Relaxed point defects in SiC (P63mc)

Each is one defect in a periodic cell, named by the atoms that it adds and removes. Nearby atoms may have rearranged, and its site needn't be the most stable one. Unless it was free, the lattice is the bulk crystal's, which may come from another functional.

F in place of one C atom (C47FSi48, charge -1), loosely relaxed in HSE06:
96
Lattice="0 0 10.0763 9.2329 5.3306 0 0 10.6612 0" pbc="T T T"
Si 0.016 0.021 0.019
Si 6.165 5.335 -0.001
Si 1.55 7.996 0
Si 7.719 8 0.018
Si 7.705 13.33 -0.001
C 1.64 2.724 1.782
C 0.03 0.047 1.928
C 0.013 5.337 1.865
C 6.176 5.342 1.889
C 3.11 5.355 1.857
C 1.556 8.006 1.889
C 4.638 8.009 1.885
C 7.75 7.999 1.927
C 3.088 10.669 1.866
C 6.172 10.671 1.888
C 4.653 13.342 1.857
C 7.716 13.338 1.887
Si 0.173 1.879 2.538
Si 1.573 4.475 2.472
Si 4.633 4.451 2.507
Si 7.713 4.457 2.526
Si 0.014 7.108 2.515
Si 3.095 7.121 2.517
Si 6.179 7.116 2.526
Si 1.547 9.788 2.521
Si 4.624 9.785 2.515
Si 7.712 9.774 2.519
Si 6.174 12.445 2.517
Si 3.122 12.452 2.473
C 4.602 4.434 4.398
C 1.545 4.471 4.361
C 3.047 7.114 4.409
C 6.074 7.082 4.409
C 1.522 9.786 4.413
C 4.589 9.769 4.406
C 7.7 9.761 4.407
C 3.102 12.429 4.361
C 6.14 12.406 4.409
C 9.216 12.419 4.407
C 7.637 15.039 4.414
Si 1.546 2.672 4.858
F 8.582 6.719 4.911
Si 0.003 5.312 5.027
Si 3.073 5.335 5.02
Si 6.124 5.311 5.037
Si 1.509 7.989 5.048
Si 3.063 10.674 5.027
Si 4.614 13.32 5.021
Si 7.674 13.279 5.047
Si 4.576 8.004 5.051
Si 6.134 10.633 5.05
Si 7.363 8.123 5.199
Si 9.172 15.685 5.186
C 1.499 2.641 6.806
C 4.61 2.661 6.9
C 3.07 5.327 6.9
C 6.154 5.329 6.925
C 1.531 7.98 6.932
C 4.595 7.993 6.935
C 3.068 10.656 6.915
C 6.138 10.664 6.934
C 9.224 10.652 6.915
C 7.684 13.31 6.932
C 7.652 7.997 6.999
C 9.215 15.945 6.993
Si 1.522 0.893 7.52
Si 3.054 3.539 7.469
Si 1.541 6.206 7.545
Si 4.606 6.22 7.543
Si 9.231 8.865 7.522
Si 4.608 11.557 7.547
Si 6.153 14.204 7.543
Si 7.692 6.214 7.593
Si 3.068 8.872 7.551
Si 6.123 8.893 7.57
Si 7.679 11.545 7.551
Si 9.225 14.179 7.579
C 1.547 0.901 9.423
C 0.017 3.555 9.425
C 3.099 3.565 9.375
C 1.549 6.219 9.441
C 4.631 6.227 9.44
C 3.084 8.889 9.447
C 4.621 11.558 9.442
C 7.702 11.553 9.446
C 6.171 14.222 9.44
C 7.704 6.224 9.476
C 0.014 8.885 9.477
C 6.164 8.896 9.475
Si 1.574 2.685 10.011
Si 4.627 2.679 10.042
Si 3.095 5.332 10.042
Si 0.008 5.331 10.054
Si 4.627 8.003 10.074
Si 3.081 10.667 10.054
Si 6.161 10.67 10.075
